Relaxed structures: P-3m1 TiSe2(0001) on Pnma Pt2Ge3(100)

2 cells of TiSe2(0001) on 1 of Pt2Ge3(100), with [11-20] along [010]; the film is strained by +1.0% and −3.2% in the plane and +1.4% along its normal. The learned potential PET-MAD placed the film on the substrate, for up to three pairs of terminations. DFT then relaxed up to 6 Å on each side of the interface, with the rest of the substrate held and the rest of the film rigid, and the same atoms of each slab alone.

The interface (12 Ge, 8 Pt, 8 Se and 4 Ti atoms), relaxed in r2SCAN+rVV10:
32
Lattice="3.4341 0 0 0 6.2045 0 0 0 40.32" pbc="T T F"
Ge 2.581 0.494 7.184
Ge 0.863 3.519 7.843
Pt 0.864 1.177 8.938
Pt 2.581 4.952 9.065
Ge 2.579 2.698 10.127
Ge 0.864 5.645 10.825
Pt 0.858 1.806 11.812
Ge 0.859 4.088 12.795
Ge 2.576 0.985 13.399
Pt 2.576 4.912 14.4
Ge 2.576 2.555 15.354
Ge 0.859 5.824 16.033
Pt 0.859 1.886 17.08
Pt 2.575 4.322 17.286
Ge 2.575 0.386 18.336
Ge 0.858 3.647 18.996
Pt 0.858 1.292 20.003
Ge 0.856 5.215 20.924
Ge 2.575 2.187 21.492
Pt 2.573 4.43 22.46
Se 2.573 0.486 23.89
Se 0.856 3.46 24.166
Ti 0.856 1.389 25.602
Ti 2.573 4.573 25.677
Se 2.573 2.495 27.122
Se 0.856 5.621 27.171
Se 2.577 0.454 30.174
Se 0.86 3.557 30.174
Ti 0.857 1.513 31.709
Ti 2.574 4.616 31.709
Se 2.577 2.559 33.241
Se 0.86 5.661 33.241

The slab of Pnma Pt2Ge3(100) alone (12 Ge and 8 Pt atoms), relaxed in r2SCAN+rVV10:
20
Lattice="3.4341 0 0 0 6.2045 0 0 0 28.8" pbc="T T F"
Ge 2.581 0.494 6.834
Ge 0.863 3.519 7.493
Pt 0.864 1.177 8.588
Pt 2.581 4.952 8.715
Ge 2.579 2.698 9.776
Ge 0.864 5.645 10.475
Pt 0.858 1.806 11.462
Ge 0.859 4.088 12.445
Ge 2.576 0.985 13.049
Pt 2.576 4.912 14.049
Ge 2.576 2.555 15.004
Ge 0.859 5.824 15.683
Pt 0.859 1.886 16.73
Pt 2.575 4.314 16.942
Ge 2.575 0.389 17.991
Ge 0.858 3.668 18.691
Pt 0.858 1.311 19.635
Ge 0.857 5.256 20.641
Ge 2.575 2.04 21.322
Pt 2.574 4.316 21.998

The strained slab of P-3m1 TiSe2(0001) alone (8 Se and 4 Ti atoms), relaxed in r2SCAN+rVV10:
12
Lattice="3.4341 0 0 0 6.2045 0 0 0 22.4" pbc="T T F"
Se 2.575 0.399 6.616
Se 0.858 3.502 6.616
Ti 0.858 1.453 8.154
Ti 2.575 4.555 8.154
Se 2.575 2.501 9.685
Se 0.858 5.603 9.685
Se 2.579 0.455 12.673
Se 0.862 3.557 12.673
Ti 0.859 1.514 14.208
Ti 2.576 4.616 14.208
Se 2.579 2.56 15.741
Se 0.862 5.662 15.741

The interface (12 Ge, 8 Pt, 8 Se and 4 Ti atoms), relaxed in r2SCAN+rVV10:
32
Lattice="3.4341 0 0 0 6.2045 0 0 0 40.32" pbc="T T F"
Pt 0.86 1.906 7.026
Ge 0.859 4.194 7.68
Ge 2.577 0.984 8.382
Pt 2.576 4.91 9.351
Ge 2.576 2.553 10.327
Ge 0.861 5.805 11.019
Pt 0.859 1.886 12.046
Pt 2.576 4.319 12.267
Ge 2.576 0.381 13.313
Ge 0.859 3.65 13.992
Pt 0.859 1.293 14.947
Ge 0.859 5.219 15.947
Ge 2.576 2.117 16.552
Pt 2.576 4.385 17.534
Ge 2.576 0.528 18.495
Ge 0.858 3.481 19.173
Pt 0.859 1.236 20.246
Pt 2.575 4.987 20.429
Ge 2.576 2.64 21.479
Ge 0.858 5.696 22.105
Se 2.572 0.584 24.23
Se 0.854 3.685 24.205
Ti 0.855 1.627 25.827
Ti 2.572 4.731 25.797
Se 2.572 2.686 27.323
Se 0.854 5.783 27.314
Se 2.576 0.67 30.334
Se 0.859 3.772 30.334
Ti 0.856 1.729 31.869
Ti 2.573 4.831 31.869
Se 2.575 2.774 33.401
Se 0.859 5.877 33.401

The slab of Pnma Pt2Ge3(100) alone (12 Ge and 8 Pt atoms), relaxed in r2SCAN+rVV10:
20
Lattice="3.4341 0 0 0 6.2045 0 0 0 28.8" pbc="T T F"
Pt 0.86 1.906 6.829
Ge 0.859 4.194 7.483
Ge 2.577 0.984 8.185
Pt 2.576 4.91 9.154
Ge 2.576 2.553 10.131
Ge 0.861 5.805 10.822
Pt 0.859 1.886 11.85
Pt 2.576 4.319 12.069
Ge 2.576 0.381 13.117
Ge 0.859 3.65 13.795
Pt 0.859 1.293 14.75
Ge 0.859 5.219 15.75
Ge 2.576 2.117 16.355
Pt 2.575 4.383 17.333
Ge 2.575 0.512 18.301
Ge 0.858 3.514 18.995
Pt 0.858 1.22 20.084
Pt 2.575 5.05 20.254
Ge 2.575 2.668 21.201
Ge 0.858 5.695 22.016
